Relaxed surfaces of SiC (Pbca)

Miller indices refer to the conventional cell with roughly a = 12.3 Å, b = 5.3 Å, c = 5.1 Å. A slab's termination, or an adsorbate's site, needn't be the most stable one. Unless it was free, the lattice is the bulk crystal's, which may come from another functional.

A (100) slab (16 C and 16 Si atoms), relaxed in r2SCAN:
32
Lattice="5.1194 0 0 0 5.3358 0 0 0 24.423" pbc="T T F"
C 3.48 3.147 6.876
C 0.921 4.856 6.876
Si 1.742 3.284 7.043
Si 4.302 4.719 7.043
Si 1.634 0.447 8.311
C 3.544 0.465 8.34
C 0.984 2.203 8.34
Si 4.194 2.221 8.311
Si 1.658 3.119 9.904
C 3.566 3.113 9.897
C 1.006 4.891 9.897
Si 4.218 4.884 9.904
Si 1.66 0.469 11.393
C 3.563 0.463 11.392
C 1.003 2.205 11.392
Si 4.219 2.199 11.393
Si 0.9 3.137 13.029
C 4.116 3.131 13.031
C 1.557 4.873 13.031
Si 3.46 4.866 13.029
C 4.113 0.445 14.526
Si 0.901 0.451 14.519
C 1.554 2.223 14.526
Si 3.461 2.217 14.519
Si 0.926 3.115 16.112
C 4.135 3.133 16.083
C 1.575 4.871 16.083
Si 3.485 4.889 16.112
Si 0.818 0.616 17.38
Si 3.377 2.051 17.38
C 4.199 0.479 17.546
C 1.639 2.188 17.546

A (001) slab (48 C and 48 Si atoms), relaxed in r2SCAN:
96
Lattice="5.3358 0 0 0 12.3355 0 0 0 27.2817" pbc="T T F"
C 0.44 2.32 7.046
C 3.108 3.848 7.046
C 3.108 0.778 7.105
C 0.44 5.39 7.105
Si 4.906 6.849 7.106
Si 2.222 8.458 7.15
Si 4.889 10.045 7.15
Si 2.238 11.654 7.106
Si 4.862 0.891 7.545
Si 2.189 2.351 7.498
Si 4.857 3.817 7.498
Si 2.194 5.277 7.545
C 3.122 6.958 7.45
C 0.428 8.475 7.485
C 3.096 10.028 7.485
C 0.455 11.545 7.45
C 4.878 0.803 9.544
C 2.228 2.311 9.531
C 4.895 3.857 9.531
C 2.21 5.365 9.544
Si 3.116 6.935 9.472
Si 0.429 8.475 9.513
Si 3.097 10.029 9.513
Si 0.448 11.568 9.472
Si 0.465 2.33 10.136
Si 3.133 3.838 10.136
C 4.862 6.983 10.076
C 2.211 8.476 10.076
C 4.879 10.027 10.076
C 2.194 11.52 10.076
Si 3.135 0.841 10.158
Si 0.467 5.327 10.158
Si 4.87 6.971 12.002
Si 2.222 8.478 12.021
Si 4.89 10.026 12.021
Si 2.202 11.532 12.002
C 3.13 0.81 12.091
C 0.449 2.314 12.084
C 3.117 3.853 12.084
C 0.462 5.357 12.091
C 3.13 6.982 12.635
C 0.45 8.483 12.636
C 3.118 10.02 12.636
C 0.463 11.521 12.635
Si 4.868 0.822 12.729
Si 2.218 2.318 12.714
Si 4.886 3.85 12.714
Si 2.2 5.346 12.729
C 4.873 0.814 14.647
C 2.218 2.315 14.646
C 4.886 3.853 14.646
C 2.205 5.353 14.647
Si 3.135 6.99 14.553
Si 0.45 8.486 14.568
Si 3.118 10.018 14.568
Si 0.468 11.513 14.553
C 4.874 6.978 15.191
C 2.219 8.482 15.197
C 4.886 10.021 15.197
C 2.206 11.525 15.191
Si 3.134 0.804 15.28
Si 0.445 2.31 15.261
Si 3.113 3.858 15.261
Si 0.466 5.364 15.28
Si 4.869 7.009 17.124
Si 2.203 8.498 17.145
Si 4.871 10.006 17.145
Si 2.201 11.494 17.124
C 3.142 0.816 17.206
C 0.457 2.308 17.206
C 3.125 3.859 17.206
C 0.474 5.352 17.206
C 3.125 6.971 17.737
C 0.458 11.533 17.737
Si 4.888 0.768 17.81
Si 2.239 2.307 17.769
Si 4.907 3.861 17.769
Si 2.22 5.4 17.81
C 0.44 8.479 17.751
C 3.108 10.025 17.751
Si 3.141 7.059 19.737
Si 0.473 11.445 19.737
C 4.881 0.79 19.831
C 2.239 2.308 19.796
C 4.907 3.86 19.796
C 2.213 5.377 19.831
Si 0.479 8.519 19.784
Si 3.147 9.985 19.784
Si 0.446 2.291 20.132
Si 3.114 3.877 20.132
Si 3.098 0.681 20.175
Si 0.43 5.487 20.175
C 4.896 6.946 20.176
C 2.227 8.488 20.236
C 4.895 10.016 20.236
C 2.228 11.557 20.176

A (410) slab (64 C and 64 Si atoms), relaxed in r2SCAN:
128
Lattice="5.1194 0 0 0 24.6514 0 0 0 22.6826" pbc="T T F"
C 4.163 2.307 7.009
C 4.156 5.372 6.982
C 3.552 8.508 6.956
C 3.52 11.564 7.014
C 3.516 14.633 7.009
C 3.523 17.697 6.982
C 4.127 20.833 6.956
C 4.159 23.889 7.014
Si 0.77 2.309 7.148
Si 0.755 5.377 7.147
Si 1.827 8.543 7.146
Si 1.79 14.635 7.148
Si 1.804 17.703 7.147
Si 0.732 20.869 7.146
Si 1.807 11.563 7.19
Si 0.753 23.888 7.19
C 1.593 0.77 7.742
Si 3.497 0.771 7.724
C 1.589 3.846 7.74
Si 3.498 3.846 7.712
C 0.96 10.035 7.679
Si 4.203 10.019 7.654
C 0.966 13.096 7.742
Si 4.182 13.097 7.724
C 0.971 16.172 7.74
Si 4.181 16.172 7.712
Si 3.476 22.345 7.654
C 1.6 22.361 7.679
C 1.56 6.858 7.81
Si 3.504 6.87 7.758
C 0.999 19.184 7.81
Si 4.175 19.195 7.758
C 4.097 0.809 9.548
C 3.582 13.135 9.548
Si 0.872 0.822 9.561
Si 0.878 3.856 9.588
C 4.101 3.863 9.577
Si 0.885 6.927 9.587
C 4.107 6.937 9.575
Si 0.864 10.011 9.63
C 4.124 10.003 9.607
Si 1.688 13.147 9.561
Si 1.682 16.182 9.588
C 3.578 16.188 9.577
Si 1.675 19.252 9.587
C 3.572 19.263 9.575
Si 1.695 22.336 9.63
C 3.555 22.329 9.607
C 1.557 2.322 10.393
Si 3.459 2.315 10.396
C 1.553 5.387 10.445
Si 3.464 5.392 10.448
C 1.556 8.467 10.436
Si 3.468 8.474 10.439
C 1.002 14.647 10.393
Si 4.22 14.641 10.396
C 1.006 17.713 10.445
Si 4.215 17.718 10.448
C 1.004 20.793 10.436
Si 4.211 20.799 10.439
C 1.558 11.508 10.467
Si 3.472 11.507 10.466
C 1.002 23.834 10.467
Si 4.207 23.832 10.466
Si 0.912 5.439 12.217
C 4.118 5.437 12.216
Si 0.908 8.472 12.244
C 4.115 8.478 12.246
Si 0.904 11.553 12.234
C 4.113 11.558 12.238
Si 1.648 17.764 12.217
C 3.562 17.763 12.216
Si 1.652 20.797 12.244
C 3.564 20.804 12.246
Si 1.656 23.879 12.234
C 3.566 23.884 12.238
Si 1.66 2.305 12.286
C 3.562 2.298 12.29
Si 0.9 14.63 12.286
C 4.117 14.624 12.29
C 1.019 0.757 13.106
Si 4.242 0.763 13.095
C 1.022 3.81 13.134
Si 4.247 3.798 13.121
C 1.564 6.942 13.076
Si 3.424 6.935 13.052
C 1.548 10.008 13.107
Si 3.445 10.019 13.096
C 1.541 13.083 13.106
Si 3.437 13.089 13.095
C 1.538 16.136 13.134
Si 3.432 16.124 13.121
C 0.995 19.268 13.076
Si 4.255 19.26 13.052
C 1.012 22.334 13.107
Si 4.234 22.344 13.096
C 3.531 0.774 14.943
C 3.526 3.849 14.941
Si 0.944 10.076 14.925
C 4.12 10.087 14.873
C 4.148 13.099 14.943
C 4.153 16.175 14.941
Si 1.615 22.401 14.925
C 3.559 22.413 14.873
Si 1.622 0.773 14.97
Si 1.622 3.849 14.959
Si 1.643 6.927 15.029
C 3.52 6.91 15.004
Si 0.938 13.099 14.97
Si 0.937 16.174 14.959
C 4.159 19.236 15.004
Si 0.916 19.252 15.029
Si 4.35 2.31 15.535
Si 4.366 5.383 15.492
Si 4.387 8.402 15.537
Si 3.315 11.568 15.535
Si 3.329 14.636 15.535
Si 3.313 17.708 15.492
Si 3.292 20.728 15.537
Si 4.364 23.894 15.535
C 0.956 2.312 15.674
C 0.96 5.382 15.669
C 0.992 8.438 15.727
C 1.596 11.574 15.701
C 1.603 14.638 15.674
C 1.6 17.707 15.669
C 1.568 20.763 15.727
C 0.963 23.899 15.701

A (010) slab (32 C and 32 Si atoms), relaxed in r2SCAN:
64
Lattice="5.1194 0 0 0 12.3355 0 0 0 22.6609" pbc="T T F"
C 1.559 5.361 6.945
C 1.001 11.529 6.945
C 1.578 2.337 6.96
C 0.981 8.504 6.96
Si 3.295 2.323 7.125
Si 3.296 5.332 7.099
Si 4.384 8.491 7.125
Si 4.383 11.5 7.099
Si 0.932 0.836 7.737
C 4.132 3.844 7.746
Si 0.908 3.86 7.694
Si 1.627 7.004 7.737
Si 1.652 10.028 7.694
C 3.547 10.011 7.746
C 4.117 0.847 7.776
C 3.562 7.015 7.776
C 1.535 0.799 9.538
Si 3.432 0.815 9.543
C 1.523 3.842 9.547
C 1.025 6.967 9.538
Si 4.247 6.983 9.543
C 1.037 10.01 9.547
Si 3.419 3.847 9.574
Si 4.26 10.014 9.574
Si 0.886 2.305 10.43
C 4.095 2.311 10.445
C 4.1 5.344 10.447
Si 1.673 8.473 10.43
C 3.584 8.479 10.445
C 3.579 11.511 10.447
Si 0.895 5.337 10.46
Si 1.664 11.505 10.46
C 1.535 2.311 12.216
Si 3.446 2.305 12.231
C 1.54 5.344 12.214
Si 3.455 5.337 12.201
C 1.025 8.479 12.216
Si 4.233 8.473 12.231
C 1.02 11.511 12.214
Si 4.224 11.505 12.201
Si 0.872 0.815 13.118
C 4.095 0.799 13.123
Si 0.859 3.847 13.087
C 4.082 3.842 13.113
Si 1.687 6.983 13.118
C 3.584 6.967 13.123
Si 1.7 10.014 13.087
C 3.597 10.01 13.113
C 1.557 0.847 14.885
Si 3.492 0.836 14.924
C 1.573 3.844 14.915
C 1.003 7.015 14.885
Si 4.187 7.004 14.924
C 0.987 10.011 14.915
Si 3.468 3.86 14.967
Si 4.212 10.028 14.967
Si 0.735 2.323 15.536
Si 1.825 8.491 15.536
Si 0.737 5.332 15.562
Si 1.823 11.5 15.562
C 4.138 2.337 15.701
C 4.119 5.361 15.716
C 3.541 8.504 15.701
C 3.56 11.529 15.716

A (310) slab (64 C and 64 Si atoms), relaxed in r2SCAN with the first 48 atoms held:
128
Lattice="5.1194 0 0 0 20.2088 0 0 0 26.9696" pbc="T T F"
C 1.553 4.107 11.198
Si 3.462 4.112 11.2
Si 1.658 11.871 11.336
C 3.566 11.876 11.338
C 1.553 7.126 11.634
Si 3.458 7.122 11.629
Si 1.658 14.924 11.745
C 3.566 14.927 11.75
C 1.006 10.237 11.967
Si 4.221 10.231 11.964
Si 1.661 17.969 12.201
C 3.566 17.963 12.198
C 1.007 13.273 12.415
Si 4.217 13.277 12.42
Si 0.898 0.869 12.536
C 4.113 0.865 12.532
C 1.007 16.324 12.827
Si 4.217 16.329 12.829
Si 0.902 3.879 12.965
C 4.113 3.884 12.967
C 1.006 19.344 13.262
Si 4.221 19.339 13.257
Si 0.902 6.932 13.374
C 4.113 6.935 13.378
C 1.553 2.246 13.596
Si 3.458 2.24 13.593
Si 0.898 9.977 13.83
C 4.113 9.972 13.827
C 1.553 5.282 14.044
Si 3.462 5.285 14.048
Si 1.661 13.087 14.165
C 3.566 13.083 14.16
C 1.553 8.333 14.455
Si 3.462 8.338 14.457
Si 1.658 16.097 14.593
C 3.566 16.102 14.595
Si 3.458 11.348 14.886
C 1.553 11.352 14.891
Si 1.658 19.15 15.002
C 3.566 19.153 15.007
C 1.006 14.463 15.224
Si 4.221 14.458 15.221
Si 1.661 1.986 15.458
C 3.566 1.981 15.455
C 1.007 17.5 15.672
Si 4.217 17.503 15.677
Si 0.898 5.096 15.793
C 4.113 5.092 15.789
C 4.176 18.655 6.902
Si 0.789 18.581 7.107
C 4.147 1.498 7.338
Si 0.747 1.479 7.504
C 1.615 17.068 7.56
C 3.544 4.609 7.745
Si 3.349 17.276 7.667
Si 3.484 20.094 7.839
Si 1.82 4.619 7.94
C 1.573 20.087 7.862
C 3.511 7.629 8.204
Si 3.495 2.876 8.318
C 1.55 2.859 8.368
Si 1.799 7.605 8.381
Si 4.195 6.013 8.642
C 3.503 10.673 8.597
C 0.954 6.027 8.672
Si 1.777 10.657 8.73
C 3.502 13.729 8.981
C 0.957 9.053 9.131
Si 4.173 9.056 9.11
Si 1.779 13.713 9.153
Si 0.897 16.817 9.239
C 4.115 16.815 9.269
C 0.953 12.105 9.513
Si 4.161 12.111 9.496
Si 0.875 19.836 9.714
C 4.092 19.854 9.695
C 0.972 15.101 9.996
Si 4.184 15.083 9.971
Si 0.877 2.69 10.138
C 4.098 2.703 10.126
C 1.542 18.204 10.337
Si 3.45 18.221 10.335
Si 0.855 5.747 10.601
C 4.114 5.743 10.573
C 1.548 1.04 10.776
Si 3.461 1.049 10.779
Si 1.687 8.866 10.938
C 3.578 8.852 10.922
C 1.021 0.343 16.074
Si 4.244 0.35 16.06
Si 0.906 8.104 16.242
C 4.109 8.113 16.248
C 1.02 3.366 16.499
Si 4.248 3.352 16.484
Si 0.887 11.158 16.626
C 4.099 11.178 16.631
Si 3.416 6.468 16.83
C 1.555 6.471 16.858
Si 0.886 14.231 17.118
C 4.119 14.186 17.089
C 1.535 9.52 17.317
Si 3.439 9.536 17.302
C 3.545 17.344 17.441
Si 1.603 17.329 17.482
C 1.55 12.591 17.713
Si 3.45 12.584 17.751
Si 1.616 0.113 17.919
C 3.525 0.116 17.891
Si 3.279 15.58 17.857
C 1.551 15.596 18.063
Si 1.617 3.162 18.311
C 3.521 3.163 18.29
Si 4.355 18.73 18.283
C 0.954 18.714 18.446
Si 4.345 1.56 18.682
C 0.951 1.546 18.82
Si 1.636 6.201 18.789
C 3.513 6.183 18.76
Si 4.361 4.607 19.045
Si 0.927 9.337 19.134
C 4.096 9.355 19.093
C 0.954 4.585 19.222
Si 0.78 12.108 19.333
C 4.162 12.308 19.435
Si 4.369 7.592 19.498
C 0.978 7.602 19.692
Si 3.329 10.806 19.906
C 1.601 10.74 20.12

A (210) slab (48 C and 48 Si atoms), relaxed in r2SCAN with the first 32 atoms held:
96
Lattice="5.1194 0 0 0 16.3109 0 0 0 25.1074" pbc="T T F"
Si 0.898 6.099 10.899
C 4.113 6.094 10.895
C 3.566 14.25 10.895
Si 1.661 14.255 10.899
C 1.553 4.363 11.184
Si 3.462 4.368 11.187
C 1.007 12.519 11.184
Si 4.217 12.523 11.187
Si 0.898 0.924 11.849
C 4.113 0.921 11.843
Si 1.661 9.079 11.849
C 3.566 9.076 11.843
C 1.553 7.235 12.213
Si 3.458 7.232 12.208
C 1.006 15.39 12.213
Si 4.221 15.387 12.208
Si 0.902 3.788 12.87
C 4.113 3.792 12.873
Si 1.658 11.943 12.87
C 3.566 11.948 12.873
C 1.553 2.061 13.162
Si 3.458 2.056 13.158
C 1.006 10.217 13.162
Si 4.221 10.212 13.158
Si 0.902 6.697 13.88
C 4.113 6.7 13.885
Si 1.658 14.853 13.88
C 3.566 14.855 13.885
C 1.553 4.947 14.207
Si 3.462 4.949 14.212
C 1.007 13.102 14.207
Si 4.217 13.104 14.212
C 4.172 2.568 6.848
C 3.508 10.723 6.848
Si 0.78 2.463 7.046
Si 1.78 10.619 7.046
C 1.611 0.897 7.202
C 0.948 9.052 7.202
Si 3.349 1.07 7.342
Si 4.33 9.226 7.342
C 3.552 5.558 7.883
C 4.127 13.713 7.883
C 1.547 3.722 8.133
Si 3.496 3.744 8.094
Si 1.821 5.53 8.091
C 1.013 11.878 8.133
Si 4.183 11.9 8.094
Si 0.739 13.685 8.091
Si 0.898 0.289 8.797
C 4.117 0.272 8.832
Si 1.662 8.445 8.797
C 3.562 8.427 8.832
C 0.992 6.746 9.126
Si 4.226 6.701 9.085
C 1.567 14.902 9.126
Si 3.453 14.856 9.085
C 4.1 3.205 9.841
C 3.579 11.361 9.841
Si 0.886 3.188 9.853
Si 1.673 11.344 9.853
C 1.544 1.443 10.176
Si 3.452 1.46 10.183
C 1.016 9.599 10.176
Si 4.227 9.615 10.183
Si 1.663 1.43 14.933
C 3.573 1.444 14.934
Si 0.897 9.585 14.933
C 4.106 9.6 14.934
C 1.539 7.853 15.228
Si 3.443 7.873 15.213
C 1.021 16.009 15.228
Si 4.236 16.028 15.213
Si 0.926 4.434 15.918
C 4.138 4.419 15.891
Si 1.634 12.59 15.918
C 3.541 12.575 15.891
C 0.996 2.595 16.259
Si 4.215 2.585 16.287
Si 3.464 10.741 16.287
C 1.563 10.75 16.259
Si 3.331 5.612 16.998
Si 0.939 7.243 16.999
C 4.146 7.257 16.981
Si 4.348 13.767 16.998
Si 1.621 15.399 16.999
C 3.533 15.412 16.981
C 1.607 5.558 17.165
C 0.953 13.714 17.165
Si 1.761 1.818 17.734
Si 0.799 9.974 17.734
C 3.495 2 17.881
C 4.184 10.155 17.881
Si 4.318 0.426 18.021
Si 3.361 8.581 18.021
C 0.932 0.312 18.203
C 1.628 8.468 18.203
